Relaxed point defects in BaCdTe2 (I4/mcm)

Each is one defect in a periodic cell, named by the atoms that it adds and removes. Nearby atoms may have rearranged, and its site needn't be the most stable one. Unless it was free, the lattice is the bulk crystal's, which may come from another functional.

Sb in place of one Te atom (Ba12Cd12SbTe23, charge +1), relaxed in r2SCAN+rVV10:
48
Lattice="8.2595 -8.2595 0 4.1298 -4.1298 11.6368 -4.1298 -12.3893 3.8789" pbc="T T T"
Cd -0.028 -4.118 1.909
Cd 4.143 -8.282 1.957
Te 1.402 -5.698 3.847
Te 3.063 -17.587 3.877
Sb 5.323 -15.339 3.874
Te 1.473 -13.882 3.859
Te 6.692 -10.974 3.897
Te -1.488 -10.919 3.892
Te 2.618 -9.778 3.869
Te 5.645 -6.742 3.857
Ba 4.146 -20.626 5.808
Ba 0.028 -16.49 5.81
Cd -0.005 -12.416 5.833
Ba 4.059 -12.414 5.826
Cd 8.247 -12.423 5.842
Ba -0.02 -8.336 5.82
Cd 4.103 -8.261 5.806
Ba 8.196 -8.341 5.806
Ba 4.03 -4.218 5.813
Cd 4.235 -16.363 6.273
Te -1.557 -13.95 7.731
Te 5.637 -9.767 7.731
Te 6.732 -13.923 7.754
Te 1.504 -10.882 7.757
Te 9.773 -10.87 7.764
Te 2.618 -6.765 7.781
Te 5.689 -18.106 7.852
Te 2.55 -14.955 7.938
Cd -0.053 -12.392 9.616
Ba 8.305 -16.467 9.702
Cd 8.255 -12.373 9.674
Ba 4.207 -12.325 9.703
Cd 4.148 -8.275 9.704
Cd 4.147 -16.558 9.77
Te 1.566 -13.974 11.449
Te 6.681 -19.087 11.536
Te 2.599 -18.06 11.643
Te 5.66 -14.994 11.639
Te 9.811 -13.823 11.612
Te 5.632 -6.761 11.637
Te 6.838 -10.835 11.66
Te 2.603 -9.789 11.65
Cd 8.417 -20.553 13.114
Ba 4.154 -20.61 13.569
Ba 0.048 -16.486 13.554
Cd 4.115 -16.518 13.554
Ba 8.216 -16.537 13.576
Ba 4.107 -12.45 13.565

Sb in place of one Te atom (Ba12Cd12SbTe23, charge +3), relaxed in r2SCAN+rVV10:
48
Lattice="8.2595 -8.2595 0 4.1298 -4.1298 11.6368 -4.1298 -12.3893 3.8789" pbc="T T T"
Ba 8.31 -8.326 1.946
Cd 0.025 -4.127 1.912
Cd 4.214 -8.227 1.954
Ba 4.079 -4.154 1.984
Te 2.694 -17.936 3.873
Sb 4.092 -15.416 3.893
Te 1.626 -13.889 3.859
Te 6.735 -10.98 3.889
Te -1.361 -10.93 3.893
Te 2.701 -9.753 3.861
Te 5.7 -6.716 3.871
Te 1.444 -5.703 3.86
Cd 8.295 -12.411 5.837
Ba 8.221 -8.343 5.794
Cd 4.179 -8.224 5.811
Ba 4.057 -4.209 5.834
Ba 4.139 -12.245 5.92
Ba 0.16 -8.304 5.859
Cd -0.009 -12.323 6.001
Cd 4.028 -16.541 6.461
Te 6.748 -13.95 7.686
Te 9.808 -10.867 7.75
Te 5.776 -18.128 7.784
Te -1.512 -13.944 7.77
Te 1.575 -10.847 7.819
Te 5.668 -9.745 7.759
Te 2.686 -6.767 7.808
Te 2.503 -14.894 8.013
Cd 8.257 -12.366 9.616
Ba 8.233 -8.253 9.649
Cd 4.193 -16.555 9.727
Ba 8.353 -16.443 9.684
Cd -0.011 -12.381 9.659
Ba 4.245 -12.315 9.711
Cd 4.179 -8.278 9.753
Te 6.636 -19.024 11.456
Te 1.635 -13.988 11.508
Te 2.645 -18.05 11.606
Te 5.722 -14.962 11.578
Te 9.844 -13.777 11.578
Te 6.852 -10.854 11.641
Te 5.701 -6.745 11.649
Te 2.619 -9.796 11.69
Cd 8.21 -20.704 12.957
Cd 4.091 -16.397 13.379
Ba 0.082 -16.555 13.548
Ba 8.318 -16.373 13.463
Ba 4.27 -12.408 13.519

Sb in place of one Te atom (Ba12Cd12SbTe23, atomic moments summing to 0.5 μB), loosely relaxed in r2SCAN+rVV10:
48
Lattice="8.2595 -8.2595 0 4.1298 -4.1298 11.6368 -4.1298 -12.3893 3.8789" pbc="T T T"
Cd 4.135 -8.284 1.948
Cd -0.016 -4.112 1.913
Te 1.462 -5.662 3.849
Te 2.747 -17.886 3.874
Sb 5.6 -15.032 3.875
Te 1.504 -13.903 3.853
Te -1.507 -10.894 3.895
Te 6.735 -10.91 3.893
Te 2.612 -9.781 3.874
Te 5.63 -6.759 3.88
Ba 4.131 -20.638 5.808
Ba 0.017 -16.523 5.795
Cd 0.006 -12.415 5.814
Ba 4.102 -12.404 5.826
Cd 8.257 -12.418 5.827
Ba -0.015 -8.299 5.823
Cd 4.1 -8.263 5.816
Ba 8.245 -8.288 5.805
Ba 4.103 -4.155 5.82
Cd 4.208 -16.416 5.925
Te -1.523 -13.925 7.741
Te 5.632 -9.777 7.73
Te 5.643 -18.062 7.778
Te 2.604 -15.004 7.827
Te 6.747 -13.91 7.763
Te 1.499 -10.889 7.755
Te 9.763 -10.882 7.754
Te 2.617 -6.756 7.779
Cd 4.14 -16.546 9.72
Ba 8.262 -16.511 9.698
Cd -0.03 -12.388 9.668
Ba 4.143 -12.386 9.696
Cd 8.244 -12.379 9.689
Cd 4.15 -8.271 9.695
Te 6.729 -19.134 11.615
Te 2.61 -18.044 11.638
Te 5.636 -15.01 11.637
Te 1.521 -13.924 11.554
Te 9.779 -13.878 11.614
Te 2.622 -9.771 11.627
Te 5.641 -6.745 11.631
Te 6.781 -10.864 11.657
Cd 8.376 -20.583 13.463
Ba 4.146 -20.643 13.597
Ba 0.011 -16.51 13.575
Cd 4.112 -16.517 13.571
Ba 8.247 -16.531 13.561
Ba 4.109 -12.41 13.561

Sb in place of one Te atom (Ba12Cd12SbTe23, charge +2, atomic moments summing to 0.5 μB), loosely relaxed in r2SCAN+rVV10:
48
Lattice="8.2595 -8.2595 0 4.1298 -4.1298 11.6368 -4.1298 -12.3893 3.8789" pbc="T T T"
Cd -0.013 -4.107 1.907
Cd 4.163 -8.261 1.958
Te 2.946 -17.699 3.873
Sb 5.08 -15.563 3.874
Te 1.527 -13.867 3.856
Te 6.689 -10.981 3.897
Te -1.47 -10.865 3.892
Te 2.636 -9.761 3.873
Te 5.665 -6.729 3.859
Te 1.397 -5.7 3.851
Ba 4.143 -20.655 5.826
Ba 0.004 -16.494 5.825
Cd 8.255 -12.413 5.845
Ba 8.204 -8.337 5.799
Cd 4.126 -8.239 5.807
Ba 4.034 -4.219 5.81
Cd 0.019 -12.398 5.859
Ba 4.079 -12.369 5.878
Ba 0.031 -8.305 5.864
Cd 4.133 -16.455 6.365
Te -1.546 -13.932 7.729
Te 6.729 -13.927 7.731
Te 5.636 -9.758 7.736
Te 1.523 -10.865 7.762
Te 9.784 -10.86 7.756
Te 2.632 -6.76 7.792
Te 5.712 -18.123 7.855
Te 2.531 -14.931 7.951
Cd -0.048 -12.383 9.62
Ba 8.319 -16.447 9.711
Cd 8.26 -12.371 9.652
Ba 4.226 -12.311 9.707
Cd 4.157 -8.268 9.723
Cd 4.154 -16.556 9.764
Te 1.596 -13.984 11.433
Te 6.67 -19.061 11.53
Te 2.614 -18.046 11.648
Te 5.675 -14.975 11.627
Te 9.82 -13.805 11.605
Te 5.659 -6.738 11.64
Te 6.856 -10.828 11.651
Te 2.603 -9.788 11.67
Cd 8.328 -20.647 13.022
Cd 4.136 -16.486 13.524
Ba 8.238 -16.484 13.513
Ba 4.158 -12.424 13.512
Ba 4.139 -20.604 13.574
Ba 0.053 -16.511 13.55
